Relaxed structures from a DFT study of CH3Br adsorbed on Mo/N-terminated β-Mo2N(001)

They can include metastable forms and reference structures, such as a clean host or a free molecule. Learned potentials proposed many of the starting structures, and made any amorphous part.

A slab (BrCH3Mo72N36), relaxed in rev-vdW-DF2 with the first 72 atoms held:
113
Lattice="12.0037 0 0 -3.0009 9.0027 0 0 0 27.5" pbc="T T F"
Mo 1.511 1.5 6
Mo 7.512 1.5 6
Mo -1.49 4.501 6
Mo 4.511 4.501 6
Mo 1.51 7.502 6
Mo 7.512 7.502 6
N 0.01 0 6.094
N 6.012 0 6.094
N 3.011 3.001 6.094
N 9.013 3.001 6.094
N 0.01 6.002 6.094
N 6.012 6.002 6.094
Mo 4.511 1.5 6.189
Mo 10.513 1.5 6.189
Mo 1.511 4.501 6.189
Mo 7.512 4.501 6.189
Mo -1.49 7.502 6.189
Mo 4.511 7.502 6.189
Mo 3.011 0 7.997
Mo 9.013 0 7.997
Mo 0.01 3.001 7.997
Mo 6.012 3.001 7.997
Mo 3.011 6.002 7.997
Mo 9.013 6.002 7.997
N 1.511 1.5 8.091
N 7.512 1.5 8.091
N -1.49 4.501 8.091
N 4.511 4.501 8.091
N 1.51 7.502 8.091
N 7.512 7.502 8.091
Mo 0.01 0 8.185
Mo 6.012 0 8.185
Mo 3.011 3.001 8.185
Mo 9.013 3.001 8.185
Mo 0.01 6.002 8.185
Mo 6.012 6.002 8.185
Mo 4.511 1.5 9.993
Mo 10.513 1.5 9.993
Mo 1.511 4.501 9.993
Mo 7.512 4.501 9.993
Mo -1.49 7.502 9.993
Mo 4.511 7.502 9.993
N 3.011 0 10.088
N 9.013 0 10.088
N 0.01 3.001 10.088
N 6.012 3.001 10.088
N 3.011 6.002 10.088
N 9.013 6.002 10.088
Mo 1.511 1.5 10.182
Mo 7.512 1.5 10.182
Mo -1.49 4.501 10.182
Mo 4.511 4.501 10.182
Mo 1.51 7.502 10.182
Mo 7.512 7.502 10.182
Mo 0.01 0 11.99
Mo 6.012 0 11.99
Mo 3.011 3.001 11.99
Mo 9.013 3.001 11.99
Mo 0.01 6.002 11.99
Mo 6.012 6.002 11.99
N 4.511 1.5 12.084
N 10.513 1.5 12.084
N 1.511 4.501 12.084
N 7.512 4.501 12.084
N -1.49 7.502 12.084
N 4.511 7.502 12.084
Mo 3.011 0 12.178
Mo 9.013 0 12.178
Mo 0.01 3.001 12.178
Mo 6.012 3.001 12.178
Mo 3.011 6.002 12.178
Mo 9.013 6.002 12.178
N 6.013 6 14.03
N 0.01 0 14.062
N 3.01 3.002 14.062
N 9.012 3.001 14.063
Mo 4.524 4.515 14.143
N 0.01 6.002 14.062
Mo 7.499 7.489 14.144
N 3.013 9.001 14.065
Mo 1.511 1.5 14.167
Mo 7.516 1.497 14.165
Mo -1.492 4.501 14.162
Mo 1.518 7.497 14.164
Mo 4.516 1.508 14.265
Mo 10.511 1.497 14.265
Mo 1.514 4.506 14.264
Mo 7.51 4.505 14.273
Mo -1.499 7.497 14.263
Mo 4.511 7.5 14.271
Mo 9.018 0.008 15.983
Mo 0.008 3.005 15.978
Mo 6.005 2.989 15.979
Mo 3 5.995 15.984
Mo 9.025 6.009 15.981
Mo 0.013 8.998 15.977
Mo 0.028 0.021 16.06
Mo 6.007 0.005 16.061
Mo 2.992 2.98 16.06
Mo 9.013 3.005 16.058
Mo 0.003 6.003 16.059
Mo 5.991 6.023 16.105
N 1.511 1.5 16.343
N 7.516 1.5 16.33
N -1.489 4.499 16.33
N 4.5 4.482 16.268
N 1.509 7.501 16.326
N 7.532 7.512 16.269
Br 5.69 6.32 18.73
H 6.615 4.043 19.362
H 7.924 5.299 19.366
C 6.912 5.042 19.693
H 6.757 5.2 20.764

A slab (BrCH3Mo72N36), relaxed in rev-vdW-DF2 with the first 72 atoms held:
113
Lattice="12.0037 0 0 -3.0009 9.0027 0 0 0 27.5" pbc="T T F"
Mo 1.511 1.5 6
Mo 7.512 1.5 6
Mo -1.49 4.501 6
Mo 4.511 4.501 6
Mo 1.51 7.502 6
Mo 7.512 7.502 6
N 0.01 0 6.094
N 6.012 0 6.094
N 3.011 3.001 6.094
N 9.013 3.001 6.094
N 0.01 6.002 6.094
N 6.012 6.002 6.094
Mo 4.511 1.5 6.189
Mo 10.513 1.5 6.189
Mo 1.511 4.501 6.189
Mo 7.512 4.501 6.189
Mo -1.49 7.502 6.189
Mo 4.511 7.502 6.189
Mo 3.011 0 7.997
Mo 9.013 0 7.997
Mo 0.01 3.001 7.997
Mo 6.012 3.001 7.997
Mo 3.011 6.002 7.997
Mo 9.013 6.002 7.997
N 1.511 1.5 8.091
N 7.512 1.5 8.091
N -1.49 4.501 8.091
N 4.511 4.501 8.091
N 1.51 7.502 8.091
N 7.512 7.502 8.091
Mo 0.01 0 8.185
Mo 6.012 0 8.185
Mo 3.011 3.001 8.185
Mo 9.013 3.001 8.185
Mo 0.01 6.002 8.185
Mo 6.012 6.002 8.185
Mo 4.511 1.5 9.993
Mo 10.513 1.5 9.993
Mo 1.511 4.501 9.993
Mo 7.512 4.501 9.993
Mo -1.49 7.502 9.993
Mo 4.511 7.502 9.993
N 3.011 0 10.088
N 9.013 0 10.088
N 0.01 3.001 10.088
N 6.012 3.001 10.088
N 3.011 6.002 10.088
N 9.013 6.002 10.088
Mo 1.511 1.5 10.182
Mo 7.512 1.5 10.182
Mo -1.49 4.501 10.182
Mo 4.511 4.501 10.182
Mo 1.51 7.502 10.182
Mo 7.512 7.502 10.182
Mo 0.01 0 11.99
Mo 6.012 0 11.99
Mo 3.011 3.001 11.99
Mo 9.013 3.001 11.99
Mo 0.01 6.002 11.99
Mo 6.012 6.002 11.99
N 4.511 1.5 12.084
N 10.513 1.5 12.084
N 1.511 4.501 12.084
N 7.512 4.501 12.084
N -1.49 7.502 12.084
N 4.511 7.502 12.084
Mo 3.011 0 12.178
Mo 9.013 0 12.178
Mo 0.01 3.001 12.178
Mo 6.012 3.001 12.178
Mo 3.011 6.002 12.178
Mo 9.013 6.002 12.178
N 0.009 0.001 14.063
N 6.01 0.003 14.059
N 3.013 2.999 14.059
N 9.011 3.003 14.058
N 0.01 6.001 14.063
N 6.012 6 14.059
Mo 1.509 1.501 14.163
Mo 7.505 1.506 14.157
Mo -1.489 4.5 14.161
Mo 4.516 4.496 14.157
Mo 1.507 7.506 14.158
Mo 7.512 7.502 14.156
Mo 4.5 1.49 14.262
Mo 10.512 1.499 14.263
Mo 1.512 4.504 14.263
Mo 7.518 4.506 14.26
Mo -1.489 7.504 14.266
Mo 4.514 7.504 14.262
Mo 3.011 0.005 15.983
Mo 0.011 3.002 15.984
Mo 6.026 3.015 16.03
Mo 3.007 6.008 15.984
Mo 9.013 5.998 15.981
Mo 6.016 8.997 15.985
Mo 0.007 0.004 16.062
Mo 2.988 2.994 16.055
Mo 9.027 3.008 16.055
Mo 0.015 5.998 16.062
Mo 6.02 6.016 16.057
Mo 3.006 8.977 16.055
N 1.503 1.497 16.335
N 7.529 1.474 16.285
N -1.485 4.502 16.329
N 4.484 4.52 16.285
N 1.497 7.504 16.332
N 7.523 7.499 16.326
Br 6.395 3.384 18.658
H 4.237 2.241 19.363
H 5.64 1.098 19.477
C 5.261 2.096 19.715
H 5.391 2.357 20.769

A slab (BrCH3Mo72N36), relaxed in rev-vdW-DF2 with the first 72 atoms held:
113
Lattice="12.0037 0 0 -3.0009 9.0027 0 0 0 27.5" pbc="T T F"
Mo 1.511 1.5 6
Mo 7.512 1.5 6
Mo -1.49 4.501 6
Mo 4.511 4.501 6
Mo 1.51 7.502 6
Mo 7.512 7.502 6
N 0.01 0 6.094
N 6.012 0 6.094
N 3.011 3.001 6.094
N 9.013 3.001 6.094
N 0.01 6.002 6.094
N 6.012 6.002 6.094
Mo 4.511 1.5 6.189
Mo 10.513 1.5 6.189
Mo 1.511 4.501 6.189
Mo 7.512 4.501 6.189
Mo -1.49 7.502 6.189
Mo 4.511 7.502 6.189
Mo 3.011 0 7.997
Mo 9.013 0 7.997
Mo 0.01 3.001 7.997
Mo 6.012 3.001 7.997
Mo 3.011 6.002 7.997
Mo 9.013 6.002 7.997
N 1.511 1.5 8.091
N 7.512 1.5 8.091
N -1.49 4.501 8.091
N 4.511 4.501 8.091
N 1.51 7.502 8.091
N 7.512 7.502 8.091
Mo 0.01 0 8.185
Mo 6.012 0 8.185
Mo 3.011 3.001 8.185
Mo 9.013 3.001 8.185
Mo 0.01 6.002 8.185
Mo 6.012 6.002 8.185
Mo 4.511 1.5 9.993
Mo 10.513 1.5 9.993
Mo 1.511 4.501 9.993
Mo 7.512 4.501 9.993
Mo -1.49 7.502 9.993
Mo 4.511 7.502 9.993
N 3.011 0 10.088
N 9.013 0 10.088
N 0.01 3.001 10.088
N 6.012 3.001 10.088
N 3.011 6.002 10.088
N 9.013 6.002 10.088
Mo 1.511 1.5 10.182
Mo 7.512 1.5 10.182
Mo -1.49 4.501 10.182
Mo 4.511 4.501 10.182
Mo 1.51 7.502 10.182
Mo 7.512 7.502 10.182
Mo 0.01 0 11.99
Mo 6.012 0 11.99
Mo 3.011 3.001 11.99
Mo 9.013 3.001 11.99
Mo 0.01 6.002 11.99
Mo 6.012 6.002 11.99
N 4.511 1.5 12.084
N 10.513 1.5 12.084
N 1.511 4.501 12.084
N 7.512 4.501 12.084
N -1.49 7.502 12.084
N 4.511 7.502 12.084
Mo 3.011 0 12.178
Mo 9.013 0 12.178
Mo 0.01 3.001 12.178
Mo 6.012 3.001 12.178
Mo 3.011 6.002 12.178
Mo 9.013 6.002 12.178
N 9.014 2.999 14.038
N 6.01 0.003 14.066
N 3.01 3.002 14.061
Mo -1.498 4.503 14.119
N 0.01 6.007 14.056
N 6.011 6.006 14.063
N -2.993 8.999 14.067
Mo 1.516 1.492 14.162
Mo 7.526 1.511 14.164
Mo 4.513 4.5 14.159
Mo 7.502 4.501 14.25
Mo 1.51 7.502 14.166
Mo 7.521 7.496 14.179
Mo 4.505 1.501 14.264
Mo 10.499 1.499 14.272
Mo 1.501 4.497 14.261
Mo -1.486 7.509 14.266
Mo 4.511 7.514 14.264
Mo 0.02 2.99 15.978
Mo 5.997 2.999 15.981
Mo 3.01 5.997 15.98
Mo 8.989 5.963 16.006
Mo 0.007 9.001 15.981
Mo 6.003 8.995 15.996
Mo 0.008 0.024 16.063
Mo 2.993 3.012 16.059
Mo 8.963 3.052 16.079
Mo 0.045 6.034 16.055
Mo 5.999 6.007 16.059
Mo 3 8.999 16.063
N -1.435 4.495 16.222
N 1.524 1.493 16.335
N 7.507 1.491 16.311
N 4.502 4.502 16.322
N 1.524 7.514 16.346
N 7.513 7.516 16.33
Br 8.312 4.493 18.334
H -1.283 4.45 19.264
C 9.783 4.419 19.823
H 9.618 3.472 20.343
H 9.617 5.299 20.449

A slab (BrCH3Mo72N36), relaxed in rev-vdW-DF2 with the first 72 atoms held:
113
Lattice="12.0037 0 0 -3.0009 9.0027 0 0 0 27.5" pbc="T T F"
Mo 1.511 1.5 6
Mo 7.512 1.5 6
Mo -1.49 4.501 6
Mo 4.511 4.501 6
Mo 1.51 7.502 6
Mo 7.512 7.502 6
N 0.01 0 6.094
N 6.012 0 6.094
N 3.011 3.001 6.094
N 9.013 3.001 6.094
N 0.01 6.002 6.094
N 6.012 6.002 6.094
Mo 4.511 1.5 6.189
Mo 10.513 1.5 6.189
Mo 1.511 4.501 6.189
Mo 7.512 4.501 6.189
Mo -1.49 7.502 6.189
Mo 4.511 7.502 6.189
Mo 3.011 0 7.997
Mo 9.013 0 7.997
Mo 0.01 3.001 7.997
Mo 6.012 3.001 7.997
Mo 3.011 6.002 7.997
Mo 9.013 6.002 7.997
N 1.511 1.5 8.091
N 7.512 1.5 8.091
N -1.49 4.501 8.091
N 4.511 4.501 8.091
N 1.51 7.502 8.091
N 7.512 7.502 8.091
Mo 0.01 0 8.185
Mo 6.012 0 8.185
Mo 3.011 3.001 8.185
Mo 9.013 3.001 8.185
Mo 0.01 6.002 8.185
Mo 6.012 6.002 8.185
Mo 4.511 1.5 9.993
Mo 10.513 1.5 9.993
Mo 1.511 4.501 9.993
Mo 7.512 4.501 9.993
Mo -1.49 7.502 9.993
Mo 4.511 7.502 9.993
N 3.011 0 10.088
N 9.013 0 10.088
N 0.01 3.001 10.088
N 6.012 3.001 10.088
N 3.011 6.002 10.088
N 9.013 6.002 10.088
Mo 1.511 1.5 10.182
Mo 7.512 1.5 10.182
Mo -1.49 4.501 10.182
Mo 4.511 4.501 10.182
Mo 1.51 7.502 10.182
Mo 7.512 7.502 10.182
Mo 0.01 0 11.99
Mo 6.012 0 11.99
Mo 3.011 3.001 11.99
Mo 9.013 3.001 11.99
Mo 0.01 6.002 11.99
Mo 6.012 6.002 11.99
N 4.511 1.5 12.084
N 10.513 1.5 12.084
N 1.511 4.501 12.084
N 7.512 4.501 12.084
N -1.49 7.502 12.084
N 4.511 7.502 12.084
Mo 3.011 0 12.178
Mo 9.013 0 12.178
Mo 0.01 3.001 12.178
Mo 6.012 3.001 12.178
Mo 3.011 6.002 12.178
Mo 9.013 6.002 12.178
N 0.008 0.001 14.03
N 6.012 0 14.062
Mo 1.498 1.487 14.144
N 3.012 3 14.062
N 9.014 3.001 14.063
N 0.008 6.003 14.065
N 6.012 6.002 14.062
Mo 7.525 7.516 14.143
Mo 7.514 1.5 14.162
Mo -1.494 4.505 14.165
Mo 4.511 4.501 14.167
Mo 1.503 7.507 14.164
Mo 4.508 1.496 14.264
Mo 10.515 1.497 14.273
Mo 1.506 4.494 14.265
Mo 7.515 4.505 14.265
Mo -1.49 7.505 14.271
Mo 4.52 7.508 14.263
Mo 3.021 0.006 15.984
Mo 0.017 3.013 15.979
Mo 6.014 2.997 15.978
Mo 3.008 6.006 15.977
Mo 9.007 5.994 15.983
Mo 5.999 8.995 15.98
Mo 3.03 3.022 16.06
Mo 9.012 2.997 16.058
Mo 0.015 5.996 16.061
Mo 5.993 5.98 16.06
Mo -2.97 8.982 16.105
Mo 3.017 9.002 16.059
N 1.522 1.52 16.269
N 7.511 1.503 16.33
N -1.494 4.501 16.33
N 4.511 4.502 16.343
N 1.512 7.503 16.326
N 7.493 7.492 16.269
Br -2.68 8.691 18.732
H 11.352 1.948 19.349
H 10.068 0.668 19.352
C 11.072 0.945 19.683
H 11.223 0.795 20.757

A slab (BrCH3Mo72N36), relaxed in rev-vdW-DF2 with the first 72 atoms held:
113
Lattice="12.0037 0 0 -3.0009 9.0027 0 0 0 27.5" pbc="T T F"
Mo 1.511 1.5 6
Mo 7.512 1.5 6
Mo -1.49 4.501 6
Mo 4.511 4.501 6
Mo 1.51 7.502 6
Mo 7.512 7.502 6
N 0.01 0 6.094
N 6.012 0 6.094
N 3.011 3.001 6.094
N 9.013 3.001 6.094
N 0.01 6.002 6.094
N 6.012 6.002 6.094
Mo 4.511 1.5 6.189
Mo 10.513 1.5 6.189
Mo 1.511 4.501 6.189
Mo 7.512 4.501 6.189
Mo -1.49 7.502 6.189
Mo 4.511 7.502 6.189
Mo 3.011 0 7.997
Mo 9.013 0 7.997
Mo 0.01 3.001 7.997
Mo 6.012 3.001 7.997
Mo 3.011 6.002 7.997
Mo 9.013 6.002 7.997
N 1.511 1.5 8.091
N 7.512 1.5 8.091
N -1.49 4.501 8.091
N 4.511 4.501 8.091
N 1.51 7.502 8.091
N 7.512 7.502 8.091
Mo 0.01 0 8.185
Mo 6.012 0 8.185
Mo 3.011 3.001 8.185
Mo 9.013 3.001 8.185
Mo 0.01 6.002 8.185
Mo 6.012 6.002 8.185
Mo 4.511 1.5 9.993
Mo 10.513 1.5 9.993
Mo 1.511 4.501 9.993
Mo 7.512 4.501 9.993
Mo -1.49 7.502 9.993
Mo 4.511 7.502 9.993
N 3.011 0 10.088
N 9.013 0 10.088
N 0.01 3.001 10.088
N 6.012 3.001 10.088
N 3.011 6.002 10.088
N 9.013 6.002 10.088
Mo 1.511 1.5 10.182
Mo 7.512 1.5 10.182
Mo -1.49 4.501 10.182
Mo 4.511 4.501 10.182
Mo 1.51 7.502 10.182
Mo 7.512 7.502 10.182
Mo 0.01 0 11.99
Mo 6.012 0 11.99
Mo 3.011 3.001 11.99
Mo 9.013 3.001 11.99
Mo 0.01 6.002 11.99
Mo 6.012 6.002 11.99
N 4.511 1.5 12.084
N 10.513 1.5 12.084
N 1.511 4.501 12.084
N 7.512 4.501 12.084
N -1.49 7.502 12.084
N 4.511 7.502 12.084
Mo 3.011 0 12.178
Mo 9.013 0 12.178
Mo 0.01 3.001 12.178
Mo 6.012 3.001 12.178
Mo 3.011 6.002 12.178
Mo 9.013 6.002 12.178
N 3.012 3 14.03
N 0.009 0.001 14.062
N 6.011 0 14.063
Mo 1.523 1.514 14.143
N 9.013 3.001 14.062
Mo 4.498 4.488 14.144
N 0.012 6 14.064
N 6.012 6.002 14.062
Mo 7.51 1.5 14.162
Mo -1.483 4.496 14.164
Mo 1.514 7.499 14.165
Mo 7.513 7.502 14.167
Mo 4.509 1.504 14.273
Mo 10.517 1.505 14.264
Mo 1.511 4.499 14.271
Mo 7.504 4.496 14.263
Mo -1.485 7.51 14.265
Mo 4.509 7.498 14.265
Mo 9.011 0.004 15.978
Mo 0 2.994 15.984
Mo 6.024 3.009 15.98
Mo 3.017 6.01 15.982
Mo 9.016 5.997 15.977
Mo 0.003 8.991 15.979
Mo 6.013 0.004 16.058
Mo 2.991 3.021 16.105
Mo 9.006 3.002 16.059
Mo 0.005 6.007 16.061
Mo 6.03 6.023 16.06
Mo 8.994 8.982 16.06
N 1.5 1.482 16.268
N 7.514 1.498 16.329
N -1.492 4.5 16.326
N 4.531 4.512 16.269
N 1.514 7.502 16.33
N 7.513 7.502 16.343
Br 2.708 3.307 18.733
H 3.695 1.051 19.343
H 4.971 2.339 19.35
C 3.968 2.054 19.68
H 3.815 2.2 20.754
